Relaxed structures: TiTaIn2

In TiTaIn2, every In atom was replaced by Mg, Zn or Cd. Each began in the structure of TiTaIn2, and the atoms and the lattice relaxed within its symmetry.

TiTaIn2 (P4/mmm), relaxed in r2SCAN+rVV10:
{"group": "P4/mmm", "cell": {"a": 2.938, "c": 8.754}, "sites": [["In", "2h", 0.5, 0.5, 0.2468], ["Ta", "1b", 0, 0, 0.5], ["Ti", "1a", 0, 0, 0]]}

TiTaIn2 (P4/mmm), relaxed in HSE06:
{"group": "P4/mmm", "cell": {"a": 2.932, "c": 8.874}, "sites": [["In", "2h", 0.5, 0.5, 0.2473], ["Ta", "1b", 0, 0, 0.5], ["Ti", "1a", 0, 0, 0]]}

TiTaIn2 (P4/mmm), relaxed in HISS:
{"group": "P4/mmm", "cell": {"a": 2.919, "c": 8.882}, "sites": [["In", "2h", 0.5, 0.5, 0.248], ["Ta", "1b", 0, 0, 0.5], ["Ti", "1a", 0, 0, 0]]}

TiTaMg2 (P4/mmm), spin-polarized, relaxed in PBEsol:
{"group": "P4/mmm", "cell": {"a": 2.81, "c": 9.414}, "sites": [["Mg", "2h", 0.5, 0.5, 0.2518], ["Ta", "1b", 0, 0, 0.5], ["Ti", "1a", 0, 0, 0]]}

TiTaMg2 (P4/mmm), spin-polarized, relaxed in r2SCAN+rVV10:
{"group": "P4/mmm", "cell": {"a": 2.83, "c": 9.491}, "sites": [["Mg", "2h", 0.5, 0.5, 0.2529], ["Ta", "1b", 0, 0, 0.5], ["Ti", "1a", 0, 0, 0]]}

TiTaMg2 (P4/mmm), spin-polarized, relaxed in HSE06 (doubtful):
{"group": "P4/mmm", "cell": {"a": 2.834, "c": 9.561}, "sites": [["Mg", "2h", 0.5, 0.5, 0.254], ["Ta", "1b", 0, 0, 0.5], ["Ti", "1a", 0, 0, 0]]}

TiTaMg2 (P4/mmm), spin-polarized, relaxed in HISS:
{"group": "P4/mmm", "cell": {"a": 2.866, "c": 9.472}, "sites": [["Mg", "2h", 0.5, 0.5, 0.2547], ["Ta", "1b", 0, 0, 0.5], ["Ti", "1a", 0, 0, 0]]}

TiTaZn2 (P4/mmm), spin-polarized, relaxed in PBEsol:
{"group": "P4/mmm", "cell": {"a": 2.802, "c": 7.715}, "sites": [["Ta", "1b", 0, 0, 0.5], ["Ti", "1a", 0, 0, 0], ["Zn", "2h", 0.5, 0.5, 0.2452]]}

TiTaZn2 (P4/mmm), spin-polarized, relaxed in r2SCAN+rVV10:
{"group": "P4/mmm", "cell": {"a": 2.815, "c": 7.762}, "sites": [["Ta", "1b", 0, 0, 0.5], ["Ti", "1a", 0, 0, 0], ["Zn", "2h", 0.5, 0.5, 0.2466]]}

TiTaZn2 (P4/mmm), spin-polarized, relaxed in HSE06:
{"group": "P4/mmm", "cell": {"a": 2.82, "c": 7.945}, "sites": [["Ta", "1b", 0, 0, 0.5], ["Ti", "1a", 0, 0, 0], ["Zn", "2h", 0.5, 0.5, 0.2471]]}

TiTaZn2 (P4/mmm), spin-polarized, relaxed in HISS:
{"group": "P4/mmm", "cell": {"a": 2.812, "c": 7.967}, "sites": [["Ta", "1b", 0, 0, 0.5], ["Ti", "1a", 0, 0, 0], ["Zn", "2h", 0.5, 0.5, 0.248]]}

TiTaCd2 (P4/mmm), spin-polarized, relaxed in PBEsol:
{"group": "P4/mmm", "cell": {"a": 2.847, "c": 8.898}, "sites": [["Cd", "2h", 0.5, 0.5, 0.246], ["Ta", "1b", 0, 0, 0.5], ["Ti", "1a", 0, 0, 0]]}

TiTaCd2 (P4/mmm), spin-polarized, relaxed in r2SCAN+rVV10:
{"group": "P4/mmm", "cell": {"a": 2.853, "c": 9.028}, "sites": [["Cd", "2h", 0.5, 0.5, 0.247], ["Ta", "1b", 0, 0, 0.5], ["Ti", "1a", 0, 0, 0]]}

TiTaCd2 (P4/mmm), spin-polarized, relaxed in HISS:
{"group": "P4/mmm", "cell": {"a": 2.881, "c": 9.056}, "sites": [["Cd", "2h", 0.5, 0.5, 0.2488], ["Ta", "1b", 0, 0, 0.5], ["Ti", "1a", 0, 0, 0]]}

TiTaMg2 (P4/mmm), held on the lattice of TiTaIn2, spin-polarized, relaxed in r2SCAN:
{"group": "P4/mmm", "cell": {"a": 2.948, "c": 8.794}, "sites": [["Mg", "2h", 0.5, 0.5, 0.2526], ["Ta", "1b", 0, 0, 0.5], ["Ti", "1a", 0, 0, 0]]}

TiTaMg2 (P4/mmm), held on the lattice of TiTaIn2, spin-polarized, relaxed in PBEsol:
{"group": "P4/mmm", "cell": {"a": 2.928, "c": 8.705}, "sites": [["Mg", "2h", 0.5, 0.5, 0.2513], ["Ta", "1b", 0, 0, 0.5], ["Ti", "1a", 0, 0, 0]]}

TiTaMg2 (P4/mmm), held on the lattice of TiTaIn2, spin-polarized, relaxed in r2SCAN+rVV10:
{"group": "P4/mmm", "cell": {"a": 2.938, "c": 8.754}, "sites": [["Mg", "2h", 0.5, 0.5, 0.2523], ["Ta", "1b", 0, 0, 0.5], ["Ti", "1a", 0, 0, 0]]}

TiTaMg2 (P4/mmm), held on the lattice of TiTaIn2, spin-polarized, relaxed in HSE06:
{"group": "P4/mmm", "cell": {"a": 2.933, "c": 8.873}, "sites": [["Mg", "2h", 0.5, 0.5, 0.2534], ["Ta", "1b", 0, 0, 0.5], ["Ti", "1a", 0, 0, 0]]}

TiTaMg2 (P4/mmm), held on the lattice of TiTaIn2, spin-polarized, relaxed in HISS (doubtful):
{"group": "P4/mmm", "cell": {"a": 2.919, "c": 8.882}, "sites": [["Mg", "2h", 0.5, 0.5, 0.2547], ["Ta", "1b", 0, 0, 0.5], ["Ti", "1a", 0, 0, 0]]}
